Relaxed structures: Y2SiCrO8

Hydrostatic pressure was applied to Y2SiCrO8. The atoms and the lattice relaxed at each pressure.

Y2SiCrO8 (I-4), relaxed in r2SCAN (VASP):
{"group": "I-4", "cell": {"a": 4.954, "c": 11.116}, "sites": [["Cr", "2b", 0, 0, 0.5], ["O", "8g", 0.1355, 0.7471, 0.4222], ["O", "8g", 0.139, 0.2547, 0.83], ["Si", "2d", 0, 0.5, 0.75], ["Y", "2a", 0, 0, 0], ["Y", "2c", 0, 0.5, 0.25]]}

Y2SiCrO8 (I-4), relaxed in WC (Quantum ESPRESSO):
{"group": "I-4", "cell": {"a": 4.936, "c": 11.05}, "sites": [["Cr", "2b", 0, 0, 0.5], ["O", "8g", 0.1368, 0.7482, 0.4218], ["O", "8g", 0.1409, 0.2528, 0.8307], ["Si", "2d", 0, 0.5, 0.75], ["Y", "2a", 0, 0, 0], ["Y", "2c", 0, 0.5, 0.25]]}

Y2SiCrO8 (I-4), at 2 GPa, relaxed in r2SCAN (VASP):
{"group": "I-4", "cell": {"a": 4.936, "c": 11.064}, "sites": [["Cr", "2b", 0, 0, 0.5], ["O", "8g", 0.1364, 0.7469, 0.4218], ["O", "8g", 0.1397, 0.2546, 0.8303], ["Si", "2d", 0, 0.5, 0.75], ["Y", "2a", 0, 0, 0], ["Y", "2c", 0, 0.5, 0.25]]}

Y2SiCrO8 (I-4), at 2 GPa, relaxed in PBEsol (VASP):
{"group": "I-4", "cell": {"a": 4.914, "c": 10.981}, "sites": [["Cr", "2b", 0, 0, 0.5], ["O", "8g", 0.1378, 0.748, 0.4214], ["O", "8g", 0.1417, 0.2526, 0.8311], ["Si", "2d", 0, 0.5, 0.75], ["Y", "2a", 0, 0, 0], ["Y", "2c", 0, 0.5, 0.25]]}

Y2SiCrO8 (I-4), at 4 GPa, relaxed in r2SCAN (VASP):
{"group": "I-4", "cell": {"a": 4.919, "c": 11.015}, "sites": [["Cr", "2b", 0, 0, 0.5], ["O", "8g", 0.1372, 0.7467, 0.4215], ["O", "8g", 0.1404, 0.2546, 0.8306], ["Si", "2d", 0, 0.5, 0.75], ["Y", "2a", 0, 0, 0], ["Y", "2c", 0, 0.5, 0.25]]}

Y2SiCrO8 (I-4), at 4 GPa, relaxed in PBEsol (VASP):
{"group": "I-4", "cell": {"a": 4.897, "c": 10.932}, "sites": [["Cr", "2b", 0, 0, 0.5], ["O", "8g", 0.1386, 0.7479, 0.421], ["O", "8g", 0.1424, 0.2526, 0.8314], ["Si", "2d", 0, 0.5, 0.75], ["Y", "2a", 0, 0, 0], ["Y", "2c", 0, 0.5, 0.25]]}

Y2SiCrO8 (I-4), at 6 GPa, relaxed in r2SCAN (VASP):
{"group": "I-4", "cell": {"a": 4.903, "c": 10.969}, "sites": [["Cr", "2b", 0, 0, 0.5], ["O", "8g", 0.138, 0.7466, 0.4212], ["O", "8g", 0.141, 0.2547, 0.8309], ["Si", "2d", 0, 0.5, 0.75], ["Y", "2a", 0, 0, 0], ["Y", "2c", 0, 0.5, 0.25]]}

Y2SiCrO8 (I-4), at 6 GPa, relaxed in PBEsol (VASP):
{"group": "I-4", "cell": {"a": 4.88, "c": 10.886}, "sites": [["Cr", "2b", 0, 0, 0.5], ["O", "8g", 0.1395, 0.7478, 0.4207], ["O", "8g", 0.1431, 0.2527, 0.8317], ["Si", "2d", 0, 0.5, 0.75], ["Y", "2a", 0, 0, 0], ["Y", "2c", 0, 0.5, 0.25]]}

Y2SiCrO8 (I-4), at 6 GPa, relaxed in WC (Quantum ESPRESSO):
{"group": "I-4", "cell": {"a": 4.885, "c": 10.904}, "sites": [["Cr", "2b", 0, 0, 0.5], ["O", "8g", 0.1394, 0.7478, 0.4207], ["O", "8g", 0.1431, 0.253, 0.8316], ["Si", "2d", 0, 0.5, 0.75], ["Y", "2a", 0, 0, 0], ["Y", "2c", 0, 0.5, 0.25]]}
